Relaxed crystal structures

KAsH2 (Imm2), relaxed in r2SCAN:
{"group": "Imm2", "cell": {"a": 4.459, "b": 5.466, "c": 7.123}, "sites": [["K", "2a", 0, 0, 0.5], ["As", "2a", 0, 0, 0.9789], ["H", "4c", 0.2451, 0, 0.128]]}

KAlAsH (P3m1), relaxed in r2SCAN:
{"group": "P3m1", "cell": {"a": 4.068, "c": 5.989}, "sites": [["K", "1a", 0, 0, 0], ["As", "1c", "2/3", "1/3", 0.4084], ["Al", "1b", "1/3", "2/3", 0.538], ["H", "1b", "1/3", "2/3", 0.8141]]}

SiAsH (P3m1), relaxed in PBEsol:
{"group": "P3m1", "cell": {"a": 3.65, "c": 5.064}, "sites": [["As", "1c", "2/3", "1/3", 0], ["Si", "1b", "1/3", "2/3", 0.2125], ["H", "1b", "1/3", "2/3", 0.5096]]}

SiAsH (P3m1), relaxed in r2SCAN:
{"group": "P3m1", "cell": {"a": 3.666, "c": 5.305}, "sites": [["As", "1c", "2/3", "1/3", 0], ["Si", "1b", "1/3", "2/3", 0.1984], ["H", "1b", "1/3", "2/3", 0.4789]]}

Al2AsHTe (P3m1), relaxed in PBEsol:
{"group": "P3m1", "cell": {"a": 4.05, "c": 8.389}, "sites": [["Te", "1a", 0, 0, 0], ["Al", "1b", "1/3", "2/3", 0.149], ["As", "1b", "1/3", "2/3", 0.4354], ["Al", "1c", "2/3", "1/3", 0.534], ["H", "1c", "2/3", "1/3", 0.7253]]}

KGaAsH (P3m1), relaxed in r2SCAN:
{"group": "P3m1", "cell": {"a": 4.059, "c": 5.941}, "sites": [["K", "1a", 0, 0, 0], ["As", "1c", "2/3", "1/3", 0.4086], ["Ga", "1b", "1/3", "2/3", 0.5468], ["H", "1b", "1/3", "2/3", 0.821]]}

GeAsH (P3m1), relaxed in PBEsol:
{"group": "P3m1", "cell": {"a": 3.751, "c": 4.964}, "sites": [["As", "1c", "2/3", "1/3", 0], ["Ge", "1b", "1/3", "2/3", 0.2252], ["H", "1b", "1/3", "2/3", 0.5379]]}

GeAsH (R3m), relaxed in PBEsol:
{"group": "R3m", "cell": {"a": 3.746, "c": 16.953}, "sites": [["As", "3a", 0, 0, 0.3333], ["Ge", "3a", 0, 0, 0.066], ["H", "3a", 0, 0, 0.1576]]}

RbAsH2 (Pc), relaxed in r2SCAN:
{"group": "Pc", "cell": {"a": 4.262, "b": 6.264, "c": 6.4, "beta": 93.88}, "sites": [["Rb", "2a", 0.5, 0.7446, 0], ["As", "2a", -0.0128, 0.2236, -0.0073], ["H", "2a", 0.3407, 0.2568, -0.0255], ["H", "2a", 0.9853, 0.3967, 0.1631]]}

RbAsH2 (Pc), relaxed in PBEsol:
{"group": "Pc", "cell": {"a": 4.15, "b": 6.182, "c": 6.226, "beta": 92.3}, "sites": [["Rb", "2a", 0.5, 0.7465, 0], ["As", "2a", 0.9863, 0.2269, 0.9939], ["H", "2a", 0.3564, 0.2557, 0.976], ["H", "2a", 0.9852, 0.4093, 0.1673]]}
